Relaxed surfaces of Sc4InN3 (P63/mmc)

Miller indices refer to the conventional cell with roughly a = 3.2 Å, c = 25.2 Å. A slab's termination, or an adsorbate's site, needn't be the most stable one. Unless it was free, the lattice is the bulk crystal's, which may come from another functional.

A (0001) slab (2 In, 6 N and 8 Sc atoms), relaxed in r2SCAN+rVV10 with the first 9 atoms held:
16
Lattice="3.2164 0 0 -1.6082 2.7855 0 0 0 37.5102" pbc="T T F"
Sc 0 1.857 12.484
N 0 0 13.734
Sc 1.608 0.929 14.985
N 0 1.857 16.374
Sc 0 0 17.491
In 1.608 0.929 20.019
Sc 0 0 22.546
N 0 1.857 23.664
Sc 1.608 0.929 25.053
In 0 1.857 7.421
Sc 0 0 9.975
N 1.608 0.929 11.101
N 0 0 26.284
Sc 0 1.857 27.552
N 1.608 0.929 28.928
Sc 0 0 30.066

A (10-10) slab (8 In, 24 N and 32 Sc atoms), relaxed in r2SCAN+rVV10 with the first 40 atoms held:
64
Lattice="3.2164 0 0 0 25.1374 0 0 0 30.6846" pbc="T T F"
Sc 1.608 1.25 12.093
Sc 1.608 11.318 12.093
N 1.608 15.208 12.093
N 1.608 22.498 12.093
N 0 2.639 13.021
N 0 9.929 13.021
Sc 0 13.819 13.021
In 0 18.853 13.021
Sc 0 23.887 13.021
N 1.608 0 13.95
Sc 1.608 3.757 13.95
Sc 1.608 8.812 13.95
N 1.608 12.569 13.95
Sc 1.608 16.326 13.95
Sc 1.608 21.38 13.95
Sc 0 1.25 14.878
In 0 6.284 14.878
Sc 0 11.318 14.878
N 0 15.208 14.878
N 0 22.498 14.878
N 1.608 2.639 15.807
N 1.608 9.929 15.807
Sc 1.608 13.819 15.807
In 1.608 18.853 15.807
Sc 1.608 23.887 15.807
N 0 0 16.735
Sc 0 3.757 16.735
Sc 0 8.812 16.735
N 0 12.569 16.735
Sc 0 16.326 16.735
Sc 0 21.38 16.735
Sc 1.608 1.25 17.664
In 1.608 6.284 17.664
Sc 1.608 11.318 17.664
N 1.608 15.208 17.664
N 1.608 22.498 17.664
N 0 2.639 18.592
N 0 9.929 18.592
Sc 0 13.819 18.592
Sc 0 23.887 18.592
In 0 18.853 7.415
Sc 1.608 16.303 8.425
Sc 1.608 21.403 8.425
N 0 15.231 9.332
N 0 22.475 9.332
In 1.608 18.853 10.147
Sc 1.608 13.864 10.36
Sc 1.608 23.842 10.36
N 0 12.595 11.182
Sc 0 16.381 11.165
Sc 0 21.325 11.165
N 0 25.111 11.182
N 1.608 0.027 19.502
Sc 1.608 3.812 19.52
Sc 1.608 8.756 19.52
N 1.608 12.542 19.502
Sc 0 1.296 20.325
Sc 0 11.273 20.325
In 0 6.284 20.538
N 1.608 2.662 21.352
N 1.608 9.907 21.352
Sc 0 3.735 22.26
Sc 0 8.834 22.26
In 1.608 6.284 23.27

A (10-12) slab (8 In, 24 N and 32 Sc atoms), relaxed in r2SCAN+rVV10 with the first 38 atoms held:
64
Lattice="3.2164 0 0 0 25.7473 0 0 0 30.1235" pbc="T T F"
Sc 0 14.734 11.795
N 0 8.087 12.224
Sc 0 24.959 12.16
N 1.608 13.441 12.46
Sc 1.608 22.317 12.525
Sc 1.608 6.795 12.889
Sc 0 19.668 12.889
Sc 0 11.884 13.066
In 0 4.126 13.249
N 1.608 0.367 13.367
N 1.608 10.463 13.702
N 0 23.336 13.702
N 1.608 20.559 14.037
In 0 16.799 14.155
Sc 0 9.041 14.338
Sc 0 1.257 14.515
Sc 1.608 14.131 14.515
N 1.608 7.484 14.944
Sc 1.608 24.356 14.879
N 0 12.839 15.18
Sc 0 21.714 15.244
Sc 0 6.192 15.609
Sc 1.608 19.066 15.609
Sc 1.608 11.282 15.786
In 1.608 3.524 15.968
N 0 25.511 16.086
N 0 9.86 16.422
N 1.608 22.734 16.422
N 0 19.956 16.757
In 1.608 16.196 16.875
Sc 1.608 8.438 17.057
Sc 1.608 0.655 17.234
Sc 0 13.528 17.234
Sc 0 23.754 17.599
N 0 6.882 17.663
N 1.608 12.236 17.899
Sc 1.608 21.111 17.964
Sc 1.608 5.589 18.328
Sc 0 20.952 7.595
In 0 17.941 8.503
N 1.608 21.776 8.593
Sc 1.608 15.283 9.107
N 0 14.04 9.753
Sc 0 22.876 9.935
Sc 1.608 20.208 10.165
Sc 1.608 12.456 10.471
N 0 11.078 11.023
N 1.608 23.915 10.998
In 1.608 17.405 11.347
N 0 21.185 11.303
Sc 1.608 9.612 11.693
Sc 0 10.711 18.431
In 0 2.918 18.776
N 1.608 24.886 18.82
N 1.608 9.245 19.1
N 0 22.156 19.126
Sc 0 7.867 19.652
Sc 0 0.115 19.958
Sc 1.608 23.194 20.188
N 1.608 6.283 20.37
Sc 0 5.04 21.017
N 0 24.294 21.53
In 1.608 2.382 21.62
Sc 1.608 25.118 22.529

A (10-11) slab (8 In, 24 N and 32 Sc atoms), relaxed in r2SCAN+rVV10 with the first 42 atoms held:
64
Lattice="3.2164 0 0 1.6082 25.2912 0 0 0 30.7716" pbc="T T F"
Sc 1.608 0.527 11.693
In 1.608 18.227 11.786
N 3.216 11.879 12.017
Sc 1.608 23.23 12.34
Sc 3.216 15.613 12.43
N 3.216 1.805 12.769
Sc 1.608 10.534 12.802
Sc 3.216 20.637 12.987
N 1.608 14.4 13.23
N 3.216 24.371 13.401
N 3.216 9.051 13.572
Sc 1.608 2.814 13.815
Sc 3.216 12.917 14
N 1.608 21.645 14.033
Sc 1.608 7.838 14.371
Sc 3.216 0.22 14.461
In 3.216 17.92 14.554
N 1.608 11.572 14.785
In 3.216 5.223 15.016
Sc 3.216 22.924 15.109
Sc 1.608 15.306 15.199
N 1.608 1.498 15.537
Sc 3.216 10.227 15.57
Sc 1.608 20.33 15.756
N 3.216 14.093 15.999
N 1.608 24.064 16.169
N 1.608 8.744 16.34
Sc 3.216 2.507 16.583
Sc 1.608 12.61 16.769
N 3.216 21.339 16.802
Sc 3.216 7.531 17.14
Sc 3.216 25.205 17.23
In 1.608 17.613 17.323
N 3.216 11.265 17.554
In 1.608 4.917 17.784
Sc 1.608 22.617 17.877
Sc 3.216 14.999 17.968
N 3.216 1.192 18.306
Sc 1.608 9.92 18.339
N 1.608 13.786 18.767
N 3.216 23.757 18.938
N 3.216 8.437 19.109
Sc 3.216 21.343 7.594
N 1.608 22.272 8.496
In 3.216 18.46 8.847
Sc 1.608 15.896 9.711
Sc 3.216 23.51 9.708
Sc 1.608 20.877 10.231
N 3.216 14.716 10.473
N 1.608 24.666 10.648
N 3.216 21.976 11.248
Sc 1.608 13.227 11.345
Sc 1.608 2.252 19.359
Sc 3.216 12.324 19.463
Sc 1.608 7.176 19.904
Sc 1.608 24.943 19.886
N 1.608 10.935 20.275
In 3.216 4.603 20.639
Sc 3.216 9.609 20.969
N 1.608 0.907 21.051
N 1.608 8.124 21.845
Sc 3.216 1.877 22.073
Sc 3.216 6.959 22.631
In 1.608 4.308 23.356
